Relaxed surfaces of LiGa7Sr2 (C222)

Miller indices refer to the conventional cell with roughly a = 6.2 Å, b = 11.0 Å, c = 6.2 Å. A slab's termination, or an adsorbate's site, needn't be the most stable one. Unless it was free, the lattice is the bulk crystal's, which may come from another functional.

A (110) slab (21 Ga, 3 Li and 6 Sr atoms), relaxed in r2SCAN with the first 10 atoms held:
30
Lattice="6.1682 0 0 0 6.265 0 0 0 30.0693" pbc="T T F"
Ga 1.554 3.544 13.067
Ga 0 1.517 13.697
Ga 3.084 1.517 13.697
Sr 4.614 4.649 13.697
Ga 1.554 5.754 14.327
Ga 4.615 2.023 15.759
Li 0 0 16.38
Ga 3.084 0 16.38
Sr 1.554 3.132 16.38
Ga 4.615 4.242 17.002
Ga 1.595 0.09 7.795
Sr 4.666 1.373 8.177
Ga 3.341 4.531 8.232
Ga 6.06 4.549 8.398
Ga 1.637 2.591 8.609
Ga 4.65 5.099 10.492
Li 0.093 3.049 10.881
Ga 3.048 3.092 10.9
Sr 1.571 6.21 11.082
Ga 4.597 1.087 11.64
Ga 1.564 0.484 18.459
Sr 4.633 1.582 19.013
Ga 0.013 4.729 19.074
Ga 3.076 4.685 19.052
Ga 1.551 2.709 19.777
Ga 4.562 5.224 21.137
Sr 1.642 0.085 21.759
Ga 3.164 3.148 21.833
Li 0.083 3.268 22.013
Ga 4.761 1.21 22.204

A (101) slab (35 Ga, 5 Li and 10 Sr atoms), relaxed in r2SCAN:
50
Lattice="8.7209 0 0 0 10.9083 0 0 0 24.1437" pbc="T T F"
Ga 4.632 3.901 7.535
Li 2.213 5.233 7.506
Ga 6.525 5.557 7.503
Ga 4.385 1.313 7.566
Ga 8.478 3.965 7.574
Ga 2.154 0.031 7.707
Ga 6.628 0.079 7.665
Ga 0.035 1.433 7.681
Sr 8.658 8.315 7.676
Sr 4.427 8.399 7.668
Sr 2.207 2.787 9.831
Ga 4.416 5.383 9.756
Ga 8.662 5.409 9.815
Ga 2.202 6.805 9.762
Ga 6.514 6.913 9.773
Ga 2.17 9.414 9.832
Ga 4.303 0.052 9.891
Sr 6.526 2.688 9.935
Ga 6.52 9.518 9.852
Li 0.027 0.026 9.963
Ga 4.319 1.481 12.048
Ga 4.326 4.044 12.039
Ga 6.542 0.023 12.072
Ga 0.044 1.481 12.095
Ga 0.036 4.044 12.105
Ga 2.181 5.487 12.072
Li 6.542 5.485 12.072
Sr 0.028 8.125 12.083
Sr 4.334 8.125 12.061
Ga 2.181 10.877 12.072
Li 4.335 0.026 14.18
Sr 6.558 2.688 14.209
Ga 0.06 0.052 14.253
Sr 2.156 2.787 14.312
Ga 4.422 5.409 14.328
Ga 2.193 9.414 14.312
Ga 6.564 9.518 14.292
Ga 8.667 5.383 14.387
Ga 2.161 6.805 14.382
Ga 6.57 6.913 14.37
Ga 2.209 0.031 16.437
Ga 6.455 0.079 16.479
Ga 4.328 1.433 16.462
Sr 4.426 8.315 16.467
Sr 8.657 8.399 16.475
Ga 8.698 1.313 16.578
Ga 8.452 3.901 16.608
Ga 4.605 3.965 16.569
Li 2.15 5.233 16.638
Ga 6.559 5.557 16.64

A (131) slab (28 Ga, 4 Li and 8 Sr atoms), relaxed in r2SCAN with the first 20 atoms held:
40
Lattice="8.7209 0 0 -2.1835 8.5164 0 0 0 25.174" pbc="T T F"
Ga 2.179 1.674 10.493
Ga 6.54 1.674 10.493
Ga 0.002 7.575 10.778
Ga 4.352 7.593 10.764
Sr 2.17 5.102 11.185
Sr 6.547 5.089 11.196
Ga -0.012 2.61 11.607
Ga 4.371 2.603 11.614
Li 0 0 11.889
Ga 4.36 0 11.889
Ga -0.002 6.842 13.285
Ga 4.358 6.842 13.285
Ga -0.006 4.244 13.556
Ga 4.364 4.227 13.571
Sr 2.189 1.74 13.989
Sr 6.532 1.753 13.978
Ga 2.167 7.778 14.4
Ga 6.55 7.77 14.406
Li 2.179 5.167 14.681
Ga 6.54 5.167 14.681
Ga 2.043 2.424 7.879
Ga 6.69 2.451 7.899
Ga 2.217 4.959 7.952
Ga 6.502 4.987 7.959
Sr 2.184 8.492 8.346
Sr 6.533 8.482 8.337
Ga 0.004 6.033 8.642
Ga 4.352 6.067 8.713
Li 4.363 3.398 8.929
Ga 0.017 3.453 9.145
Ga 0.001 3.365 16.114
Ga 4.356 3.363 16.127
Ga -0.031 0.782 16.463
Ga 4.391 0.764 16.472
Sr -0.009 6.819 16.818
Sr 4.365 6.756 16.792
Ga 6.547 4.453 17.121
Ga 2.181 1.761 17.322
Ga 2.178 4.279 17.281
Li 6.531 1.876 17.634
